Relaxed structures from a DFT study of interstitial H in amorphous In-Ga-Zn oxide (In:Ga:Zn = 3:2:1)

They can include metastable forms and reference structures, such as a clean host or a free molecule. Learned potentials proposed many of the starting structures, and made any amorphous part.

A periodic cell (Ga24HIn36O102Zn12, charge -1), relaxed in HSE06:
175
Lattice="12.9798 0 0 0 12.9798 0 0 0 12.9798" pbc="T T T"
O 1.849 6.698 0.082
O 3.585 11.212 0.124
O 4.498 4.941 0.265
In 8.07 3.288 0.543
In 8.216 7.57 0.537
Ga 10.061 1.11 0.617
O 0.468 9.211 0.596
In 10.914 5.037 0.694
O 8.216 1.126 0.833
In 4.546 2.91 0.765
O 4.247 8.58 0.812
Ga 0.937 3.759 1.111
O 8.91 5.456 1.128
Zn 4.023 12.967 1.081
O 12.07 6.757 1.171
O 10.184 2.885 1.265
In 9.861 10.797 1.31
O 11.188 12.826 1.276
In 0.284 0.441 1.542
Ga 5.691 5.753 1.506
Zn 2.854 7.452 1.575
Ga 4.556 10.166 1.66
O 9.524 8.654 1.78
O 0.785 11.439 1.855
O 6.743 4.106 2.042
O 5.345 11.863 2.042
O 2.429 0.489 2.124
O 0.107 2.401 2.053
O 5.43 1.49 2.158
In 7.084 0.136 2.319
O 1.502 4.899 2.489
O 4.223 6.302 2.58
O 6.877 6.739 2.619
O 3.89 3.447 2.72
In 0.046 9.479 2.655
O 8.436 11.566 2.656
O 11.398 4.83 2.934
O 3.132 10.441 2.929
O 11.158 10.456 2.884
In 0.011 6.282 3.028
O 1.528 7.863 2.969
In 11.372 2.8 3.184
In 8.212 5.22 3.243
O 5.631 9.603 3.177
Ga 3.169 4.992 3.347
H 7.891 8.556 3.529
Ga 1.802 11.847 3.467
In 3.394 1.631 3.563
Zn 6.174 2.824 3.574
Ga 10.054 8.301 3.592
O 10.431 1.003 3.772
O 0.211 0.112 3.915
O 11.898 7.984 3.851
In 5.652 7.703 3.963
In 7.656 10.21 4.072
In 11.32 12.102 4.057
O 7.506 1.293 4.173
In 4.659 11.323 4.177
O 9.421 6.597 4.325
O 0.909 10.424 4.371
O 9.308 3.652 4.452
In 2.474 9.025 4.605
O 3.089 12.736 4.601
Ga 9.147 1.778 4.798
O 6.674 4.335 4.894
Zn 10.873 5.271 4.873
O 3.884 7.539 4.9
O 6.516 11.761 4.911
O 4.919 1.891 5.005
O 1.967 2.339 5.057
O 9.497 9.323 5.116
O 3.166 4.838 5.193
O 12.905 5.628 5.162
Ga 0.447 1.321 5.29
O 12.205 2.706 5.3
Zn 12.672 7.556 5.711
O 6.557 8.395 5.756
O 3.872 10.248 5.768
In 6.399 0.537 6.015
In 1.205 4.163 6.009
Zn 8.435 7.757 5.981
O 11.188 11.635 6.035
In 5.05 3.687 6.198
O 1.491 8.018 6.212
Zn 3.074 1.087 6.341
In 8.27 4.168 6.401
O 9.552 1.754 6.603
In 3.413 6.579 6.619
O 10.457 4.761 6.785
O 0.972 0.538 6.912
O 11.134 7.752 6.873
O 6.742 2.361 6.957
O 7.95 6.141 6.98
In 10.538 9.833 7.088
O 4.508 12.957 7.228
Ga 4.185 11.14 7.308
O 3.692 2.701 7.443
In 11.298 2.906 7.414
Ga 5.784 8.678 7.387
O 7.86 12.554 7.383
O 5.11 5.364 7.514
O 2.072 5.381 7.641
Zn 1.443 9.291 7.606
O 8.547 9.421 7.678
In 12.405 12.157 7.666
O 0.432 3.148 7.794
Ga 9.585 0.289 7.924
Ga 10.838 6.255 7.885
O 4.07 8.136 7.868
O 5.822 10.466 7.912
O 12.673 10.12 8.048
Ga 7.614 10.957 8.234
O 11.481 0.978 8.299
Ga 6.676 5.982 8.338
O 2.692 10.671 8.277
O 8.106 3.867 8.501
O 10.229 11.602 8.537
Ga 7.301 2.225 8.724
Ga 0.777 1.592 8.77
O 6.594 7.799 8.801
Zn 4.287 1.081 8.92
In 2.907 3.928 8.943
O 12.178 5.73 8.988
Zn 0.962 6.356 9.005
O 9.634 6.621 9.245
O 1.49 8.17 9.299
O 8.752 1.198 9.36
O 0.693 12.713 9.399
O 2.531 1.855 9.554
O 10.748 3.382 9.575
In 8.428 8.399 9.617
O 5.918 1.641 9.724
Ga 2.153 11.636 9.727
In 3.481 8.415 9.844
O 10.613 8.988 9.826
O 7.082 5.588 10.126
In 12.732 9.486 10.144
O 7.933 10.502 10.062
In 9.058 4.829 10.18
O 1.435 4.906 10.343
O 3.68 12.446 10.282
Zn 10.056 10.857 10.499
O 0.175 2.101 10.59
Ga 9.81 2.099 10.55
O 4.048 4.195 10.605
In 12.405 4.254 10.673
Ga 10.684 7.293 10.878
O 1.621 10.355 10.93
O 4.724 9.61 10.973
In 12.358 0.153 11.124
O 11.88 11.163 11.14
O 4.231 7 11.2
O 12.441 7.736 11.301
O 8.802 3.275 11.544
In 5.748 4.968 11.478
O 10.706 5.482 11.506
Ga 4.548 11.365 11.494
Zn 5.933 1.21 11.593
In 2.21 1.698 11.621
O 9.022 7.765 11.603
O 10.596 1.031 11.782
In 2.803 5.335 11.9
Ga 7.44 10.774 11.878
O 6.18 12.147 11.867
Ga 5.283 8.21 12.289
O 6.255 3.036 12.423
O 9.163 11.105 12.403
O 1.011 0.111 12.491
O 4.091 1.222 12.508
O 6.824 9.262 12.748
O 12.664 4.224 12.84
O 6.388 6.636 12.916
Ga 0.215 7.509 12.944
In 1.497 10.893 12.935
O 2.336 3.302 12.977

A periodic cell (Ga24HIn36O102Zn12, charge -1), relaxed in r2SCAN:
175
Lattice="12.9798 0 0 0 12.9798 0 0 0 12.9798" pbc="T T T"
Ga 0.156 7.492 0
O 1.807 6.723 0.09
O 3.66 11.225 0.138
O 4.411 5.053 0.179
Ga 10.075 1.089 0.494
In 8.193 7.589 0.504
In 8.045 3.314 0.59
O 0.469 9.208 0.578
O 8.235 1.118 0.749
In 10.896 5.024 0.693
In 4.62 3.025 0.782
O 4.259 8.578 0.825
O 8.859 5.477 0.989
Zn 4.085 0.021 1.084
O 10.38 2.818 1.115
Ga 0.967 3.774 1.118
O 11.218 12.796 1.139
O 11.958 6.833 1.219
In 9.931 10.86 1.3
Ga 5.618 5.876 1.429
In 0.301 0.415 1.535
Zn 2.809 7.493 1.561
Ga 4.636 10.173 1.636
O 9.351 8.717 1.844
O 6.379 4.22 1.881
O 0.825 11.41 1.857
O 2.476 0.416 2.149
O 0.195 2.381 2.066
O 5.38 11.871 2.083
O 5.502 1.533 2.171
In 7.137 0.184 2.296
O 1.48 4.946 2.494
H 8.444 3.323 2.565
O 4.192 6.35 2.586
O 6.921 6.818 2.57
In 0.034 9.478 2.64
O 8.43 11.569 2.587
O 3.733 3.418 2.654
O 11.411 4.749 2.886
O 3.211 10.382 2.941
O 11.181 10.482 2.889
In 12.943 6.276 3.04
O 1.498 7.874 2.974
In 11.363 2.71 3.097
In 8.15 5.119 3.119
O 5.811 9.544 3.141
Ga 3.154 4.993 3.327
Ga 1.855 11.853 3.446
Zn 6.283 2.833 3.537
Ga 10.019 8.089 3.488
In 3.432 1.616 3.572
O 10.508 0.9 3.801
O 0.242 0.104 3.893
In 5.611 7.617 3.947
O 11.855 7.991 3.857
In 7.628 10.242 3.97
O 7.585 1.244 4.22
O 9.453 6.411 4.172
In 4.681 11.309 4.19
In 11.427 11.996 4.219
O 0.903 10.464 4.368
In 2.436 9.025 4.615
O 3.126 12.721 4.63
O 9.474 3.519 4.72
O 6.712 4.367 4.807
O 9.129 9.121 4.763
Ga 9.243 1.673 4.88
Zn 10.859 5.128 4.854
O 3.856 7.553 4.919
O 4.995 1.929 4.959
O 6.517 11.733 4.961
O 2.013 2.332 5.064
O 3.183 4.829 5.177
O 12.849 5.639 5.166
Ga 0.486 1.314 5.261
O 12.276 2.726 5.323
Zn 12.593 7.571 5.713
O 6.517 8.421 5.693
O 3.878 10.219 5.78
In 6.401 0.55 5.999
In 1.17 4.153 5.967
Zn 8.404 7.884 6.118
In 5.057 3.694 6.155
O 1.413 8.027 6.204
O 11.162 11.48 6.178
Zn 3.018 1.069 6.397
In 8.286 4.23 6.356
In 3.404 6.547 6.618
O 9.749 1.508 6.664
O 1.025 0.48 6.847
O 10.487 4.763 6.843
O 11.021 7.791 6.837
O 6.842 2.386 6.906
O 8.006 6.201 6.953
O 4.521 0.003 7.222
Ga 5.664 8.661 7.298
Ga 4.171 11.176 7.291
O 3.731 2.688 7.444
In 11.339 2.892 7.41
O 5.162 5.386 7.439
O 7.804 12.493 7.425
O 2.02 5.399 7.603
Zn 1.481 9.29 7.596
O 8.581 9.427 7.65
In 10.67 9.783 7.586
In 12.464 12.207 7.688
O 0.507 3.198 7.846
Ga 10.786 6.279 7.877
O 3.978 8.141 7.854
O 5.764 10.426 7.906
Ga 9.469 0.199 7.97
O 12.768 10.169 8.147
Ga 7.526 10.887 8.231
Ga 6.723 5.96 8.316
O 2.719 10.667 8.3
O 11.779 1.087 8.456
O 7.976 4.01 8.502
Ga 7.269 2.307 8.712
O 6.55 7.807 8.692
O 10.329 11.724 8.73
Zn 4.27 1.135 8.915
Ga 0.666 1.629 8.886
In 2.797 3.897 8.904
Zn 0.935 6.374 8.956
O 12.107 5.903 9.071
O 9.583 6.665 9.247
O 8.737 1.288 9.306
O 1.458 8.177 9.293
O 0.739 12.691 9.466
O 2.494 1.844 9.56
O 10.74 3.434 9.552
O 5.91 1.673 9.708
In 8.31 8.371 9.663
O 10.661 9.058 9.719
Ga 2.213 11.659 9.753
In 3.441 8.52 9.853
O 7.9 10.474 10.05
In 9.027 4.85 10.228
O 7.102 5.753 10.169
In 12.85 9.474 10.221
O 1.385 4.938 10.304
O 3.735 12.494 10.29
Ga 9.836 2.118 10.516
O 4.013 4.241 10.519
Zn 10.136 10.859 10.622
O 0.181 2.139 10.73
In 12.388 4.288 10.708
Ga 10.701 7.285 10.801
O 4.796 9.662 10.943
O 1.79 10.301 10.94
In 12.392 0.117 11.166
O 4.179 7.069 11.17
O 12.41 7.746 11.328
O 11.987 11.086 11.285
In 5.699 5.023 11.423
O 10.684 5.5 11.506
Ga 4.605 11.411 11.498
Zn 5.966 1.266 11.591
O 8.829 3.255 11.558
O 9.086 7.877 11.592
O 10.544 0.91 11.654
In 2.254 1.71 11.651
In 2.749 5.371 11.855
Ga 7.454 10.804 11.875
O 6.231 12.21 11.871
Ga 5.265 8.255 12.256
O 6.273 3.097 12.35
O 9.194 11.105 12.378
O 1.084 0.075 12.501
O 4.148 1.27 12.548
O 6.357 6.712 12.847
O 6.806 9.325 12.772
O 12.721 4.36 12.86
In 1.553 10.876 12.942
O 2.348 3.34 12.958

A periodic cell (Ga24HIn36O102Zn12, charge -1), relaxed in HSE06:
175
Lattice="12.9798 0 0 0 12.9798 0 0 0 12.9798" pbc="T T T"
Ga 0.161 7.517 0.009
O 1.808 6.734 0.073
O 4.407 5.046 0.179
O 3.655 11.232 0.153
In 8.243 7.579 0.408
Ga 10.066 1.108 0.481
In 8.044 3.339 0.566
O 0.492 9.219 0.607
In 10.895 5.035 0.698
O 8.23 1.152 0.762
In 4.647 3.031 0.797
O 4.277 8.591 0.835
O 8.862 5.483 0.963
Zn 4.08 0.026 1.103
O 10.351 2.834 1.114
Ga 0.959 3.759 1.137
O 11.205 12.818 1.131
O 11.98 6.814 1.216
In 9.922 10.863 1.294
Ga 5.623 5.871 1.439
In 0.289 0.411 1.541
Zn 2.812 7.489 1.56
Ga 4.613 10.183 1.66
O 9.361 8.698 1.793
O 6.386 4.203 1.862
O 0.827 11.424 1.859
O 0.173 2.365 2.068
O 5.38 11.868 2.099
O 2.473 0.427 2.166
O 5.506 1.532 2.184
In 7.132 0.195 2.288
O 1.477 4.942 2.495
O 8.403 11.567 2.549
H 8.475 3.378 2.604
O 4.18 6.337 2.582
O 6.884 6.784 2.626
In 0.029 9.485 2.647
O 3.725 3.409 2.65
O 11.429 4.733 2.882
O 11.184 10.513 2.87
In 12.948 6.277 3.036
O 1.491 7.879 2.978
O 3.205 10.389 2.958
In 11.341 2.704 3.076
In 8.14 5.135 3.112
O 5.795 9.541 3.159
Ga 3.149 4.983 3.33
Ga 9.999 8.07 3.45
Ga 1.854 11.863 3.45
In 3.431 1.622 3.583
Zn 6.302 2.821 3.555
O 10.53 0.902 3.818
O 11.838 7.996 3.824
O 0.246 0.106 3.906
In 7.607 10.262 3.933
In 5.588 7.622 3.968
O 9.47 6.39 4.138
O 7.601 1.224 4.225
In 4.667 11.307 4.208
In 11.451 11.994 4.223
O 0.901 10.465 4.352
In 2.421 9.025 4.626
O 3.13 12.725 4.626
O 9.071 9.099 4.696
O 9.497 3.496 4.772
O 6.717 4.334 4.826
Zn 10.873 5.113 4.848
Ga 9.253 1.658 4.892
O 3.831 7.548 4.924
O 4.99 1.924 4.97
O 6.505 11.729 4.958
O 2.016 2.336 5.069
O 3.169 4.827 5.181
O 12.865 5.648 5.151
Ga 0.492 1.32 5.267
O 12.295 2.735 5.349
Zn 12.584 7.587 5.684
O 6.482 8.385 5.721
O 3.852 10.23 5.787
In 6.395 0.542 5.996
In 1.169 4.159 5.967
Zn 8.382 7.903 6.112
In 5.07 3.675 6.177
O 1.389 8.062 6.209
O 11.206 11.462 6.17
Zn 3.016 1.07 6.402
In 8.294 4.228 6.352
In 3.418 6.531 6.622
O 9.771 1.477 6.666
O 1.022 0.478 6.845
O 11.005 7.81 6.805
O 6.829 2.359 6.916
O 10.544 4.771 6.852
O 8.004 6.189 6.928
O 4.516 12.975 7.229
Ga 5.672 8.644 7.333
Ga 4.169 11.169 7.302
In 11.35 2.882 7.4
O 5.18 5.389 7.414
O 7.794 12.485 7.421
O 3.725 2.699 7.461
O 2.008 5.422 7.614
Zn 1.48 9.292 7.627
O 8.598 9.439 7.624
In 10.69 9.79 7.579
In 12.466 12.218 7.695
O 0.528 3.209 7.858
Ga 10.768 6.306 7.852
O 3.995 8.106 7.877
O 5.765 10.415 7.906
Ga 9.453 0.188 7.966
O 12.774 10.188 8.171
Ga 7.527 10.875 8.214
Ga 6.736 5.969 8.301
O 2.731 10.667 8.324
O 11.804 1.1 8.45
O 8.038 3.969 8.473
Ga 7.283 2.298 8.711
O 6.596 7.806 8.708
O 10.338 11.73 8.704
Zn 4.273 1.151 8.916
Ga 0.665 1.634 8.903
In 2.751 3.897 8.904
Zn 0.911 6.383 8.984
O 12.032 6.118 9.163
O 9.529 6.63 9.197
O 8.749 1.279 9.307
O 1.478 8.187 9.326
O 10.777 3.437 9.549
O 0.743 12.702 9.472
O 2.493 1.855 9.585
In 8.37 8.384 9.648
O 5.92 1.679 9.707
O 10.661 9.044 9.672
Ga 2.21 11.662 9.765
In 3.458 8.483 9.864
O 7.923 10.477 10.028
O 7.069 5.662 10.135
In 9.021 4.844 10.216
In 12.848 9.496 10.232
O 1.334 4.938 10.316
O 3.722 12.5 10.315
Ga 9.85 2.125 10.498
O 3.967 4.285 10.503
Zn 10.13 10.852 10.601
O 0.184 2.129 10.745
Ga 10.79 7.207 10.683
In 12.383 4.243 10.765
O 4.758 9.658 10.961
O 1.753 10.34 10.966
In 12.398 0.117 11.175
O 4.205 7.061 11.187
O 11.963 11.106 11.259
In 5.661 5.035 11.417
O 12.399 7.812 11.364
O 8.832 3.253 11.536
O 10.702 5.464 11.492
O 9.15 7.81 11.526
Ga 4.592 11.406 11.507
Zn 5.952 1.275 11.587
O 10.563 0.939 11.651
In 2.255 1.705 11.668
Ga 7.458 10.801 11.849
In 2.723 5.348 11.871
O 6.225 12.19 11.865
O 6.268 3.113 12.341
Ga 5.276 8.251 12.267
O 9.19 11.093 12.376
O 1.075 0.086 12.515
O 4.146 1.288 12.571
O 6.85 9.282 12.693
O 12.702 4.329 12.89
O 6.37 6.703 12.868
O 2.322 3.344 12.952
In 1.56 10.887 12.961

A periodic cell (Ga24HIn36O102Zn12, charge -1), relaxed in r2SCAN:
175
Lattice="12.9798 0 0 0 12.9798 0 0 0 12.9798" pbc="T T T"
O 2.339 3.304 0.008
Ga 0.177 7.495 0.006
O 1.798 6.661 0.128
O 3.634 11.198 0.109
O 4.469 4.955 0.248
In 8.18 7.473 0.419
Ga 10.076 1.235 0.508
In 8.043 3.335 0.478
O 0.488 9.213 0.558
O 8.234 1.171 0.731
In 10.914 5.067 0.702
O 4.206 8.553 0.744
In 4.528 2.921 0.751
Ga 0.958 3.785 1.135
O 8.882 5.473 1.065
O 11.253 12.944 1.095
Zn 4.027 12.95 1.063
O 10.188 2.961 1.202
O 11.954 6.873 1.226
In 10.048 11.149 1.202
Ga 5.673 5.774 1.486
In 0.338 0.436 1.592
Zn 2.842 7.454 1.577
Ga 4.599 10.115 1.628
O 0.836 11.424 1.862
O 0.133 2.408 2.044
O 6.713 4.121 2.005
O 9.181 8.635 1.953
O 5.334 11.855 2.032
O 2.46 0.464 2.142
O 5.45 1.504 2.119
In 7.07 0.13 2.174
H 8.426 9.162 2.283
O 8.379 11.519 2.394
O 1.504 4.913 2.528
O 4.224 6.307 2.569
O 6.897 6.788 2.585
In 0.046 9.505 2.631
O 3.875 3.434 2.712
O 11.166 10.483 2.784
O 11.443 4.818 2.896
O 1.496 7.874 2.948
O 3.179 10.381 2.928
In 0.006 6.305 3.044
O 5.73 9.523 3.041
In 11.381 2.793 3.155
In 8.155 5.201 3.24
Ga 3.187 4.987 3.353
Zn 6.225 2.806 3.543
Ga 1.898 11.815 3.477
In 3.459 1.588 3.576
O 10.508 1 3.709
Ga 10.038 8.133 3.668
O 0.201 0.062 3.933
O 11.871 8.023 3.883
In 5.632 7.72 3.96
O 7.542 1.268 4.1
In 4.841 11.165 4.137
O 9.484 6.443 4.257
In 11.307 12.014 4.253
O 0.921 10.435 4.376
O 9.342 3.583 4.478
In 8.541 11.179 4.533
In 2.461 9.025 4.608
O 3.211 12.671 4.603
Ga 9.192 1.691 4.777
O 6.697 4.383 4.839
O 3.808 7.487 4.845
O 9.013 9.133 4.789
Zn 10.903 5.184 4.858
O 4.985 1.957 4.973
O 2.005 2.306 5.041
O 6.573 11.779 5.009
O 3.187 4.807 5.201
O 12.883 5.652 5.171
Ga 0.475 1.296 5.267
O 12.283 2.74 5.327
Zn 12.642 7.583 5.737
O 6.384 8.218 5.836
O 3.959 10.169 5.765
In 6.356 0.583 5.995
In 1.19 4.143 5.973
Zn 8.287 7.931 6.15
In 5.039 3.727 6.17
O 1.453 8.023 6.224
O 11.337 11.338 6.216
Zn 3.025 1.073 6.385
In 8.277 4.214 6.355
O 9.702 1.58 6.581
In 3.398 6.577 6.609
O 10.468 4.738 6.781
O 11.055 7.774 6.833
O 1.044 0.526 6.893
O 6.822 2.392 6.904
O 8.026 6.19 7
O 4.521 0.025 7.218
Ga 4.169 11.198 7.242
O 3.722 2.7 7.446
In 11.339 2.886 7.392
Ga 5.606 8.684 7.394
O 7.851 12.492 7.392
O 5.128 5.398 7.484
O 2.028 5.402 7.613
Zn 1.504 9.265 7.637
In 10.7 9.754 7.601
O 8.582 9.432 7.657
In 12.53 12.152 7.706
Ga 10.764 6.261 7.84
Ga 9.532 0.214 7.913
O 0.495 3.207 7.85
O 3.921 8.148 7.916
O 5.753 10.463 7.933
O 12.797 10.121 8.235
O 2.66 10.757 8.195
Ga 7.53 10.908 8.232
Ga 6.69 6.014 8.307
O 11.737 1.052 8.384
O 8.067 3.929 8.48
Ga 7.295 2.267 8.699
O 10.336 11.711 8.714
Ga 0.666 1.603 8.835
O 6.533 7.831 8.774
Zn 4.276 1.126 8.915
In 2.789 3.893 8.912
Zn 0.917 6.354 8.953
O 12.076 5.904 9.067
O 9.582 6.661 9.229
O 8.765 1.238 9.281
O 1.452 8.143 9.338
O 2.489 1.819 9.537
O 10.761 3.427 9.521
O 0.722 12.691 9.492
O 5.93 1.653 9.704
In 8.342 8.392 9.664
O 10.648 9.045 9.735
Ga 2.217 11.655 9.72
In 3.411 8.446 9.925
O 7.895 10.475 10.047
O 7.072 5.669 10.131
In 9.029 4.842 10.167
O 1.383 4.935 10.322
In 12.851 9.472 10.272
O 3.761 12.45 10.252
Ga 9.841 2.114 10.463
O 3.972 4.145 10.583
Zn 10.138 10.884 10.576
O 0.175 2.133 10.693
In 12.39 4.265 10.7
Ga 10.735 7.239 10.761
O 1.8 10.305 10.92
O 4.791 9.6 10.951
In 12.385 0.125 11.2
O 4.198 6.971 11.19
O 12.421 7.719 11.334
O 11.972 11.094 11.338
In 5.679 4.962 11.409
O 8.789 3.244 11.478
O 10.678 5.463 11.5
Ga 4.592 11.36 11.482
Zn 5.944 1.213 11.576
In 2.225 1.703 11.619
O 9.122 7.815 11.585
O 10.575 1.014 11.686
In 2.754 5.326 11.896
Ga 7.457 10.76 11.876
O 6.22 12.153 11.891
Ga 5.278 8.189 12.255
O 9.204 11.101 12.325
O 6.231 3.052 12.372
O 1.075 0.092 12.518
O 4.109 1.208 12.495
O 6.86 9.214 12.709
O 12.709 4.338 12.868
O 6.353 6.604 12.856
In 1.541 10.894 12.93

A periodic cell (Ga24HIn36O102Zn12, charge -1), relaxed in HSE06:
175
Lattice="12.9798 0 0 0 12.9798 0 0 0 12.9798" pbc="T T T"
O 2.332 3.31 -0.001
Ga 0.181 7.519 0.013
O 1.802 6.678 0.103
O 3.638 11.208 0.124
O 4.472 4.953 0.249
In 8.228 7.451 0.329
Ga 10.075 1.259 0.489
In 8.043 3.349 0.464
O 0.509 9.224 0.586
O 8.237 1.191 0.733
In 10.912 5.072 0.703
In 4.541 2.929 0.76
O 4.227 8.567 0.759
O 8.884 5.475 1.049
Ga 0.961 3.768 1.146
Zn 4.026 12.959 1.086
O 11.244 12.967 1.081
O 10.184 2.975 1.194
O 11.977 6.848 1.219
In 10.039 11.188 1.199
Ga 5.672 5.778 1.501
In 0.328 0.423 1.611
Zn 2.84 7.455 1.573
Ga 4.591 10.126 1.655
O 9.167 8.572 1.923
O 0.845 11.433 1.871
O 6.73 4.118 2.005
O 5.458 1.51 2.115
O 0.139 2.39 2.051
O 5.337 11.861 2.05
In 7.07 0.143 2.17
O 2.454 0.476 2.157
H 8.415 9.093 2.249
O 8.358 11.527 2.36
O 1.499 4.911 2.521
O 4.199 6.296 2.562
In 0.038 9.514 2.641
O 3.861 3.423 2.71
O 6.855 6.755 2.652
O 11.175 10.512 2.75
O 11.456 4.802 2.895
O 3.18 10.391 2.944
In 0.008 6.303 3.038
O 1.486 7.874 2.952
In 11.389 2.79 3.136
O 5.709 9.527 3.066
In 8.134 5.199 3.252
Ga 3.178 4.978 3.353
Ga 1.892 11.813 3.492
In 3.443 1.593 3.588
Zn 6.228 2.796 3.553
Ga 10.016 8.101 3.645
O 10.516 1.03 3.707
O 11.852 8.02 3.854
O 0.173 0.048 3.952
In 5.619 7.733 3.985
O 7.547 1.265 4.103
O 9.491 6.411 4.235
In 4.836 11.172 4.152
In 11.259 12.008 4.274
O 0.93 10.419 4.366
O 9.329 3.585 4.515
In 8.538 11.177 4.497
In 2.459 9.021 4.613
O 3.203 12.677 4.602
O 8.963 9.111 4.723
Ga 9.196 1.691 4.778
O 6.691 4.353 4.851
Zn 10.911 5.164 4.855
O 3.8 7.487 4.858
O 4.972 1.952 4.98
O 1.993 2.306 5.044
O 6.573 11.789 5
O 3.168 4.805 5.203
O 12.895 5.654 5.159
Ga 0.468 1.29 5.271
O 12.288 2.742 5.34
Zn 12.644 7.595 5.707
O 3.942 10.187 5.769
O 6.365 8.211 5.858
In 6.347 0.581 5.991
In 1.186 4.144 5.975
Zn 8.273 7.949 6.142
In 5.038 3.716 6.18
O 1.446 8.046 6.233
O 11.424 11.296 6.214
Zn 3.016 1.074 6.39
In 8.277 4.213 6.354
O 9.719 1.557 6.578
In 3.394 6.57 6.613
O 10.509 4.744 6.794
O 11.05 7.79 6.805
O 1.039 0.53 6.896
O 6.806 2.375 6.913
O 8.004 6.177 6.969
O 4.513 0.02 7.224
Ga 4.169 11.193 7.255
In 11.346 2.878 7.389
Ga 5.617 8.676 7.422
O 7.82 12.499 7.41
O 3.713 2.712 7.457
O 5.132 5.405 7.454
O 2.015 5.418 7.627
O 8.599 9.446 7.633
In 10.725 9.763 7.587
Zn 1.5 9.265 7.667
In 12.528 12.164 7.722
Ga 10.753 6.285 7.817
Ga 9.501 0.208 7.9
O 0.505 3.219 7.854
O 3.944 8.116 7.933
O 5.756 10.455 7.935
O 2.683 10.741 8.231
Ga 7.534 10.899 8.221
Ga 6.685 6.027 8.289
O 12.809 10.14 8.271
O 11.768 1.069 8.389
O 8.144 3.878 8.453
Ga 7.307 2.257 8.696
O 10.337 11.724 8.674
Ga 0.668 1.609 8.844
O 6.574 7.832 8.786
Zn 4.279 1.14 8.916
In 2.759 3.895 8.914
Zn 0.903 6.363 8.988
O 12.017 6.091 9.144
O 9.534 6.628 9.177
O 8.777 1.234 9.284
O 1.478 8.152 9.374
O 10.8 3.433 9.523
O 0.732 12.704 9.496
O 2.49 1.836 9.558
In 8.397 8.401 9.644
O 5.937 1.664 9.705
O 10.645 9.033 9.685
Ga 2.213 11.654 9.735
In 3.435 8.417 9.929
O 7.922 10.475 10.03
O 7.04 5.578 10.085
In 9.025 4.836 10.152
O 1.343 4.929 10.336
In 12.848 9.497 10.289
O 3.748 12.457 10.277
Ga 9.854 2.126 10.447
O 3.947 4.2 10.564
Zn 10.127 10.881 10.55
O 0.188 2.124 10.709
Ga 10.816 7.169 10.65
In 12.391 4.221 10.758
O 4.76 9.6 10.968
O 1.762 10.344 10.955
In 12.395 0.13 11.208
O 4.221 6.973 11.209
O 11.941 11.121 11.301
In 5.659 4.976 11.413
O 12.405 7.782 11.366
O 8.798 3.25 11.466
O 10.7 5.433 11.486
O 9.175 7.75 11.516
Ga 4.584 11.36 11.491
Zn 5.937 1.223 11.575
In 2.226 1.692 11.634
O 10.596 1.043 11.678
In 2.741 5.318 11.904
Ga 7.465 10.756 11.857
O 6.22 12.136 11.88
Ga 5.287 8.193 12.27
O 9.205 11.086 12.326
O 6.231 3.072 12.372
O 1.067 0.099 12.536
O 4.109 1.225 12.513
O 6.898 9.179 12.644
O 12.695 4.305 12.896
O 6.367 6.599 12.879
In 1.558 10.901 12.958
